Relaxed structures: Fm-3m Ar(100) on Fm-3m SrO(100)

1 cell of Ar(100) on 1 of SrO(100), with [01-1] along [011]; the film is strained by −0.5% and −0.5% in the plane and +1.0% along its normal. The learned potential PET-MAD placed the film on the substrate, for up to three pairs of terminations. DFT then relaxed up to 6 Å on each side of the interface, with the rest of the substrate held and the rest of the film rigid, and the same atoms of each slab alone.

The interface (Ar7O7Sr7), relaxed in r2SCAN+rVV10:
21
Lattice="3.6408 0 0 0 3.6408 0 0 0 50.4" pbc="T T F"
Sr 3.64 0 7.645
O 1.819 1.816 7.716
O 3.639 0.001 10.196
Sr 1.821 1.822 10.195
Sr 0 0 12.777
O 1.82 1.82 12.777
O 0 0 15.351
Sr 1.82 1.82 15.351
Sr 0 0 17.925
O 1.82 1.82 17.925
Sr 1.821 1.82 20.502
O 0.001 3.64 20.524
O 1.822 1.82 22.99
Sr 0.001 3.64 23.049
Ar 0.034 0.043 26.498
Ar 1.878 1.862 29.196
Ar 0.099 0.038 31.876
Ar 1.92 1.858 34.491
Ar 0.099 0.038 37.106
Ar 1.902 1.851 39.911
Ar 0.041 0.032 42.663

The strained slab of Fm-3m Ar(100) alone (Ar7), relaxed in r2SCAN+rVV10:
7
Lattice="3.6408 0 0 0 3.6408 0 0 0 30.24" pbc="T T F"
Ar 0.021 0.045 6.961
Ar 1.901 1.857 9.75
Ar 0.133 0.036 12.492
Ar 1.954 1.856 15.107
Ar 0.133 0.036 17.722
Ar 1.936 1.849 20.527
Ar 0.075 0.029 23.28
